Relaxed structures from a DFT study of the aqueous cleavage of the Al-O bond of [C2H8AlO8]⁺ (SMILES O=C1[O][Al+:1](<-[OH2])(<-[OH2])(<-[OH2])(<-[OH2:2])[O]C1=O, between its mapped atoms) by water; 3 further explicit waters, water exchange

They can include metastable forms and fragments. Learned potentials proposed many of the starting structures.

The reactants' complex (1 Al, 2 C, 16 H and 12 O atoms, charge +1, singlet), relaxed in B3LYP-D4 in a continuum of water:
31
pbc="F F F"
O 3.145 1.898 -2.867
C 2.184 1.551 -2.193
O 1.58 0.41 -2.253
Al 0.131 0.178 -1.083
O -1.363 0.144 0.087
O -1.077 0.881 -2.459
O -0.192 -1.578 -1.721
O 1.247 -0.602 0.274
O 0.542 1.955 -0.532
C 1.549 2.501 -1.127
O 1.995 3.622 -0.917
O -1.434 -1.866 1.837
O -0.852 2.143 1.814
O -0.449 -3.542 -0.072
O 0.462 -0.094 2.738
H -1.498 -0.671 0.65
H -1.397 0.901 0.728
H -2.011 0.61 -2.457
H -0.783 0.887 -3.386
H -0.263 -2.373 -1.085
H -0.834 -1.711 -2.436
H 1.045 -0.412 1.24
H 2.209 -0.552 0.156
H -0.794 -1.381 2.406
H -2.216 -2.042 2.383
H -1.384 2.884 2.141
H -0.276 2.495 1.102
H 0.398 -3.939 0.185
H -0.773 -3.062 0.728
H 1.081 -0.021 3.481
H 0.03 0.786 2.638

The products' complex (1 Al, 2 C, 16 H and 12 O atoms, charge +1, singlet), relaxed in B3LYP-D4 in a continuum of water:
31
pbc="F F F"
O 0.248 -1.338 -3.396
C 0.116 -0.71 -2.353
O 0.016 -1.212 -1.167
Al -0.18 0.056 0.237
O -0.177 -1.357 1.526
O 1.733 0.16 0.444
O -2.103 -0.031 0.18
O -3.202 -2.388 0.311
O -0.119 1.324 -1.147
C 0.047 0.851 -2.338
O 0.143 1.506 -3.369
O -0.355 1.368 1.603
O 1.225 3.413 1.461
O 2.865 2.354 -0.525
O -0.693 -3.534 0.134
H -0.684 -1.235 2.345
H -0.358 -2.281 1.186
H 2.114 -0.03 1.316
H 2.213 0.954 0.07
H -2.546 0.51 -0.493
H -2.564 -0.934 0.198
H -3.789 -2.597 -0.433
H -2.427 -2.986 0.209
H 0.263 2.177 1.591
H -1.252 1.686 1.793
H 1.741 3.576 2.266
H 1.884 3.159 0.774
H 3.832 2.444 -0.518
H 2.591 2.544 -1.438
H -0.257 -4.399 0.164
H -0.324 -3.049 -0.633

A reactant or product on its own (1 Al, 2 C, 8 H and 8 O atoms, charge +1, singlet), relaxed in B3LYP-D4 in a continuum of water:
19
pbc="F F F"
O 0.625 -0.375 -3.501
C 0.568 -0.33 -2.28
O -0.407 0.148 -1.577
Al -0.156 0.054 0.271
O 0.652 1.815 0.398
O -1.009 -1.684 0.44
O 0.083 -0.039 2.17
O -1.875 0.841 0.53
O 1.481 -0.734 -0.121
C 1.731 -0.873 -1.386
O 2.74 -1.363 -1.871
H 0.132 2.601 0.156
H 1.55 1.947 0.047
H -1.956 -1.77 0.235
H -0.562 -2.462 0.066
H 0.742 0.524 2.611
H 0.077 -0.9 2.622
H -2.297 1.349 -0.184
H -2.121 1.253 1.375
